Relaxed structures: Rb4RuO4

In Rb4RuO4, every Ru atom was replaced by Os or Ir. Each began in the structure of Rb4RuO4, and the atoms and the lattice relaxed within its symmetry.

Rb4OsO4 (C2/m), spin-polarized, relaxed in PBEsol (Quantum ESPRESSO):
{"group": "C2/m", "cell": {"a": 9.692, "b": 6.438, "c": 6.38, "beta": 107.39}, "sites": [["O", "8j", 0.1056, 0.2078, 0.1923], ["Os", "2a", 0, 0, 0], ["Rb", "4i", 0.1227, 0.5, 0.8608], ["Rb", "4i", 0.1905, 0, 0.5853]]}

Rb4OsO4 (C2/m), spin-polarized, relaxed in HSE06 (VASP):
{"group": "C2/m", "cell": {"a": 9.834, "b": 6.525, "c": 6.489, "beta": 107.96}, "sites": [["O", "8j", 0.1045, 0.2053, 0.191], ["Os", "2a", 0, 0, 0], ["Rb", "4i", 0.1217, 0.5, 0.8614], ["Rb", "4i", 0.1918, 0, 0.5839]]}

Rb4IrO4 (C2/m), spin-polarized, relaxed in PBEsol (Quantum ESPRESSO):
{"group": "C2/m", "cell": {"a": 9.632, "b": 6.471, "c": 6.362, "beta": 107.02}, "sites": [["Ir", "2a", 0, 0, 0], ["O", "8j", 0.1089, 0.209, 0.1926], ["Rb", "4i", 0.121, 0.5, 0.8577], ["Rb", "4i", 0.1903, 0, 0.5884]]}
